Relaxed point defects in Al20Mg2Ca (P3m1)

Each is one defect in a periodic cell, named by the atoms that it adds and removes. Nearby atoms may have rearranged, and its site needn't be the most stable one. Unless it was free, the lattice is the bulk crystal's, which may come from another functional.

One interstitial H atom (Al60Ca3HMg6), relaxed in r2SCAN with the lattice free:
70
Lattice="5.5683 0.0018 -0.0015 2.7826 -4.8229 0.0002 0.0117 0.0101 -44.7859" pbc="T T T"
Al 4.172 -2.38 -44.773
Mg 0.089 -0.098 -42.626
Al 5.615 -3.261 -42.516
Mg 2.852 -1.671 -41.964
Al 4.232 -4.082 -40.186
Al 7.003 -4.097 -40.237
Al 5.623 -1.707 -40.212
Ca 2.842 -1.65 -38.503
Al 5.62 -0.13 -37.913
H 2.395 -3.358 -37.206
Ca 5.667 -3.266 -37.221
Al 1.406 -0.789 -35.483
Al 4.208 -0.843 -35.475
Al 2.801 -3.225 -35.392
Ca 5.59 -3.21 -33.753
Al 2.8 -1.57 -33.19
Mg 0.027 -0.004 -32.562
Al 5.597 -4.793 -30.942
Al 1.4 -2.404 -30.937
Al 4.211 -2.413 -30.939
Mg 2.803 -4.804 -29.209
Al 5.585 -3.197 -28.621
Mg 2.81 -1.589 -28.539
Al 4.157 -4.014 -26.372
Al 6.981 -4.015 -26.362
Al 5.57 -1.565 -26.368
Al 2.782 -1.592 -25.878
Al 5.566 -3.198 -23.99
Al 2.783 -3.238 -23.796
Al 1.356 -0.768 -23.798
Al 4.211 -0.768 -23.798
Al 5.567 -4.798 -21.491
Al 4.181 -2.399 -21.489
Al 6.953 -2.398 -21.491
Al 2.782 -4.806 -21.424
Al 4.178 -4.003 -19.116
Al 6.956 -4.002 -19.116
Al 2.783 -1.594 -19.137
Al 5.568 -1.595 -19.116
Al 2.782 -3.194 -16.77
Al 1.396 -0.793 -16.769
Al 4.169 -0.792 -16.77
Al 5.566 -3.199 -16.726
Mg 2.781 -4.81 -14.377
Al 5.565 -4.81 -14.366
Al 1.39 -2.397 -14.363
Al 4.173 -2.396 -14.363
Al 4.178 -4.002 -11.974
Al 6.952 -4 -11.975
Al 2.781 -1.593 -11.989
Al 5.566 -1.597 -11.974
Al 2.78 -3.201 -9.618
Al 5.565 -3.202 -9.626
Al 1.389 -0.79 -9.617
Al 4.173 -0.789 -9.617
Al 5.563 -4.809 -7.262
Al 1.388 -2.399 -7.263
Al 4.171 -2.398 -7.264
Al 2.779 -4.81 -7.246
Al 4.177 -4.002 -4.887
Al 6.948 -4.001 -4.887
Al 2.779 -1.597 -4.947
Al 5.563 -1.604 -4.889
Al 2.777 -3.16 -2.58
Al 1.417 -0.809 -2.581
Al 4.137 -0.81 -2.581
Al 5.56 -3.204 -2.385
Al 2.774 -4.8 -0.497
Al 1.409 -2.387 -0.003
Al 2.78 -0.018 -0.003
